Relaxed structures from a DFT study of these cases:
- MoO2Br2 adsorbed on a full inhibitor layer of bis(dimethylamino)dimethylsilane (bound by SiMe2(NMe2)2 + H* → SiC4H12N* + C2H7N; 1.8 per nm²) on amorphous Al2O3 with 7.2 OH per nm²
- the reaction O-H* + MoO2Br2 → O-MoO2Br* + HBr at a full inhibitor layer of bis(dimethylamino)dimethylsilane (bound by SiMe2(NMe2)2 + H* → SiC4H12N* + C2H7N; 1.8 per nm²) on amorphous Al2O3 with 7.2 OH per nm²
- the reaction O-[C4H12NSi]* + MoO2Br2 → O-MoOBr2(O[C4H12NSi])* at a full inhibitor layer of bis(dimethylamino)dimethylsilane (bound by SiMe2(NMe2)2 + H* → SiC4H12N* + C2H7N; 1.8 per nm²) on amorphous Al2O3 with 7.2 OH per nm²
- MoO2Br2 adsorbed on a full inhibitor layer of bis(dimethylamino)dimethylsilane (bound by SiMe2(NMe2)2 + H* → SiC4H12N* + C2H7N; 1.8 per nm²), less one molecule per cell, on amorphous Al2O3 with 7.2 OH per nm²
- the reaction O-H* + MoO2Br2 → O-MoO2Br* + HBr at a full inhibitor layer of bis(dimethylamino)dimethylsilane (bound by SiMe2(NMe2)2 + H* → SiC4H12N* + C2H7N; 1.8 per nm²), less one molecule per cell, on amorphous Al2O3 with 7.2 OH per nm²
- the reaction MoO2Br2 → MoO2Br* + Br* at a full inhibitor layer of bis(dimethylamino)dimethylsilane (bound by SiMe2(NMe2)2 + H* → SiC4H12N* + C2H7N; 1.8 per nm²), less one molecule per cell, on amorphous Al2O3 with 7.2 OH per nm²
- the reaction O-[C4H12NSi]* + MoO2Br2 → O-MoOBr2(O[C4H12NSi])* at a full inhibitor layer of bis(dimethylamino)dimethylsilane (bound by SiMe2(NMe2)2 + H* → SiC4H12N* + C2H7N; 1.8 per nm²), less one molecule per cell, on amorphous Al2O3 with 7.2 OH per nm²

They can include metastable forms and reference structures, such as a clean host or a free molecule. Learned potentials proposed many of the starting structures, and made any amorphous part.

A slab (Al36Br2C4H25MoNO63Si), relaxed in r2SCAN+rVV10 with the first 52 atoms held:
133
Lattice="10.3634 0 0 -0.0736 10.699 0 0 0 27.5" pbc="T T F"
H 0.559 4.656 6
H 9.607 0.713 6.199
H 5.632 10.403 6.731
O 0.467 5.129 6.829
O 9.748 10.666 6.761
H 9.216 6.821 7.071
O 5.081 10.394 7.52
H 5.85 3.325 7.611
H 1.074 0.032 7.696
O 8.667 6.339 7.703
O 9.895 2.857 7.856
O 7.309 9.059 7.923
O 7.394 1.112 8.008
O 5.21 2.731 8.013
O 2.407 3.369 8.13
Al 9.449 4.684 8.081
Al 1.776 5.05 8.104
O 2.843 6.349 8.106
Al 8.641 10.293 8.097
O 1.708 0.529 8.281
Al 1.059 2.227 8.485
Al 5.694 1.061 8.626
O 7.882 4.029 8.639
O 9.609 8.793 8.656
Al 8.473 2.212 8.85
Al 5.698 9.097 8.78
Al 8.071 7.672 8.858
O 3.776 9.044 9.201
Al 3.864 3.176 9.336
O 0.419 4.942 9.326
O 9.387 0.712 9.424
Al 3.141 7.388 9.432
O 4.031 1.361 9.509
O 6.329 7.542 9.528
Al 2.936 10.63 9.5
O 5.972 10.427 9.972
Al 6.879 4.149 10.114
O 0.801 2.328 10.245
O 5.134 4.168 10.174
Al 10.305 8.272 10.16
O 1.593 7.613 10.329
O 9.011 7.104 10.36
O 7.605 2.534 10.503
O 2.728 4.054 10.619
Al 0.226 0.58 10.739
O 4.096 6.629 10.674
Al 0.954 4.024 10.781
O 1.936 10.629 10.955
O 7.274 5.504 11.122
Al 5.875 6.843 11.183
O 9.971 9.604 11.252
Al 4.009 4.947 11.604
Al 8.886 5.921 11.697
Al 5.914 10.137 11.669
O 10.058 4.546 11.947
Al 8.053 1.8 12.07
Al 1.987 7.271 12.086
O 9.783 1.329 12.202
O 6.343 8.43 12.192
O 7.065 0.455 12.507
O 2.475 5.65 12.576
O 5.239 5.95 12.606
O 4.404 10.51 12.602
O 0.279 7.46 12.683
Al 2.527 10.376 12.685
O 4.529 3.564 12.78
Al 10.058 9.156 12.897
O 2.746 8.529 13.087
O 7.63 3.077 13.189
O 2.303 1.405 13.307
O 8.613 5.927 13.5
O 0.88 10.208 13.549
Al 0.38 1.207 13.727
Al 3.505 2.542 13.745
Al 6.03 3.29 13.811
Al 9.69 4.331 13.817
Al 7.048 8.516 13.859
O 8.798 8.622 13.962
Al 5.154 0.129 14.233
Al 2.248 5.402 14.327
Al 5.161 6.126 14.305
O 0.224 2.875 14.371
Al 9.939 7.042 14.427
O 5.023 1.867 14.504
O 0.537 5.517 14.502
O 2.573 3.703 14.725
H 1.605 3.328 14.771
O 3.526 6.567 14.83
O 6.498 7.142 14.795
O 6.538 9.982 14.793
O 9.415 0.824 14.941
O 6.049 4.696 14.913
Al 2.829 8.299 14.939
Al 7.656 5.624 15.104
O 3.695 9.963 15.121
O 1.016 7.991 15.248
O 8.66 4.158 15.353
Al 7.985 10.675 15.656
Al 9.248 2.508 15.766
O 8.865 6.766 15.929
H 3.538 10.327 16.069
H 0.96 7.723 16.178
O 7.604 1.638 16.27
H 8.541 7.606 16.318
H 3.647 2.237 16.485
O 3.04 8.135 16.808
O 8.29 9.436 16.829
H 5.489 0.907 16.938
H 2.026 1.828 17.103
H 7.187 1.87 17.1
C 3.095 1.824 17.328
O 10.127 2.441 17.262
H 0.854 9.675 17.344
Br 1.87 5.49 17.496
H 8.97 9.599 17.486
N 3.573 0.453 17.601
H 0.028 3.266 17.673
C 5.023 0.465 17.82
H 5.335 10.153 17.95
H 3.265 2.498 18.178
H 0.379 0.355 18.3
O 4.933 6.772 18.276
C 0.856 10.109 18.347
Mo 3.375 7.365 18.386
H 5.315 1.07 18.691
Si 2.59 10.427 18.928
H 0.346 9.427 19.035
O 3.417 9.025 19.251
H 2.172 1.697 20.336
C 2.711 0.756 20.464
Br 2.57 6.465 20.587
H 3.733 0.984 20.771
H 2.238 0.21 21.283
